Relaxed structures from a DFT study of gaseous Cu(acac)(N2); name: (acetylacetonato)(dinitrogen)copper

They can include metastable forms and fragments. An ion may have rearranged or come apart. Learned potentials proposed many of the starting structures.

The neutral form of Cu(acac)(N2) (5 C, 1 Cu, 7 H, 2 N and 2 O atoms, singlet), relaxed in ωB97X-D3(BJ):
17
pbc="F F F"
Cu -0.824 -0.125 -2.105
C 1.266 2.37 0.577
C 0.527 1.176 0.009
O 0.144 1.306 -1.195
C 0.328 0.049 0.834
C -0.334 -1.147 0.483
C -0.446 -2.245 1.52
O -0.863 -1.414 -0.64
H 1.585 2.219 1.617
H 2.147 2.575 -0.05
H 0.612 3.254 0.519
H 0.726 0.108 1.848
H -1.51 -2.47 1.686
H 0.025 -1.979 2.476
H 0.022 -3.159 1.123
N -1.503 -0.228 -3.842
N -1.901 -0.29 -4.859

The cation of Cu(acac)(N2) (5 C, 1 Cu, 7 H, 2 N and 2 O atoms, charge +1, doublet), relaxed in ωB97X-D3(BJ):
17
pbc="F F F"
Cu -0.715 -0.182 -2.294
C 1.213 2.422 0.621
C 0.538 1.235 0.006
O 0.212 1.241 -1.186
C 0.283 0.077 0.881
C -0.373 -1.185 0.496
C -0.526 -2.228 1.561
O -0.785 -1.387 -0.651
H 2.187 2.123 1.042
H 1.355 3.209 -0.129
H 0.603 2.806 1.456
H 0.613 0.164 1.92
H -1.112 -1.822 2.401
H 0.465 -2.503 1.96
H -1.024 -3.116 1.153
N -1.299 -0.37 -4.103
N -1.634 -0.482 -5.135

The anion of Cu(acac)(N2) (5 C, 1 Cu, 7 H, 2 N and 2 O atoms, charge -1, doublet), relaxed in ωB97X-D3(BJ):
17
pbc="F F F"
Cu -0.89 -0.143 -2.259
C 1.286 2.374 0.598
C 0.533 1.173 0.034
O 0.128 1.292 -1.148
C 0.359 0.047 0.876
C -0.317 -1.142 0.507
C -0.416 -2.257 1.544
O -0.854 -1.384 -0.601
H 1.624 2.222 1.634
H 2.157 2.581 -0.043
H 0.63 3.258 0.556
H 0.774 0.1 1.885
H -1.479 -2.483 1.724
H 0.068 -2.002 2.498
H 0.048 -3.168 1.132
N -1.814 -0.121 -3.896
N -1.837 -0.346 -5.041
